Relaxed structures from a DFT study of these cases:
- TiO2 (P42/mnm)
- rutile TiO2; stress-free
- anatase TiO2; stress-free
- brookite TiO2; stress-free
- α-PbO2-type TiO2; stress-free
- baddeleyite-type TiO2; stress-free

They can include metastable forms, forms that only their symmetry keeps from distorting, and reference structures, such as a clean host or a free molecule. Many lattices were held, and may come from another functional. Learned potentials proposed many of the starting structures, and made any amorphous part.

A crystal, started in the brookite structure (TiO2), relaxed in PBEsol with the lattice free:
{"group": "Pbca", "cell": {"a": 5.119, "b": 9.168, "c": 5.44}, "sites": [["O", "8c", 0.0355, 0.73, 0.1092], ["O", "8c", 0.1844, 0.5103, 0.3516], ["Ti", "8c", 0.1381, 0.1289, 0.0951]]}

A crystal, started in the brookite structure (TiO2), loosely relaxed in LDA with the lattice free:
{"group": "Pbca", "cell": {"a": 5.08, "b": 9.094, "c": 5.393}, "sites": [["O", "8c", 0.0348, 0.7301, 0.1094], ["O", "8c", 0.1851, 0.5104, 0.3517], ["Ti", "8c", 0.1385, 0.1289, 0.097]]}

A crystal, started in the columbite structure (TiO2), relaxed in PBEsol with the lattice free:
{"group": "Pbcn", "cell": {"a": 4.537, "b": 5.496, "c": 4.879}, "sites": [["O", "8d", 0.2285, 0.3818, 0.0812], ["Ti", "4c", 0, 0.3247, 0.75]]}

A crystal, started in the columbite structure (TiO2), loosely relaxed in LDA with the lattice free:
{"group": "Pbcn", "cell": {"a": 4.502, "b": 5.443, "c": 4.845}, "sites": [["O", "8d", 0.2283, 0.3823, 0.0814], ["Ti", "4c", 0, 0.3262, 0.75]]}

A crystal, started in the baddeleyite structure (TiO2), relaxed in PBEsol with the lattice free:
{"group": "P2_1/c", "cell": {"a": 4.78, "b": 4.861, "c": 5.003, "beta": 100.02}, "sites": [["O", "4e", 0.0564, 0.7414, 0.0304], ["O", "4e", 0.4347, 0.1722, 0.1534], ["Ti", "4e", 0.2213, 0.055, 0.7864]]}

A crystal, started in the baddeleyite structure (TiO2), loosely relaxed in r2SCAN+rVV10 with the lattice free:
{"group": "P2_1/c", "cell": {"a": 4.784, "b": 4.86, "c": 5.015, "beta": 99.72}, "sites": [["O", "4e", 0.0559, 0.7418, 0.0324], ["O", "4e", 0.4346, 0.1742, 0.1515], ["Ti", "4e", 0.2222, 0.0534, 0.7865]]}

A crystal, started in the baddeleyite structure (TiO2), loosely relaxed in LDA with the lattice free:
{"group": "P2_1/c", "cell": {"a": 4.734, "b": 4.825, "c": 4.949, "beta": 100.03}, "sites": [["O", "4e", 0.0585, 0.7413, 0.0263], ["O", "4e", 0.4334, 0.1687, 0.157], ["Ti", "4e", 0.2203, 0.0538, 0.7875]]}
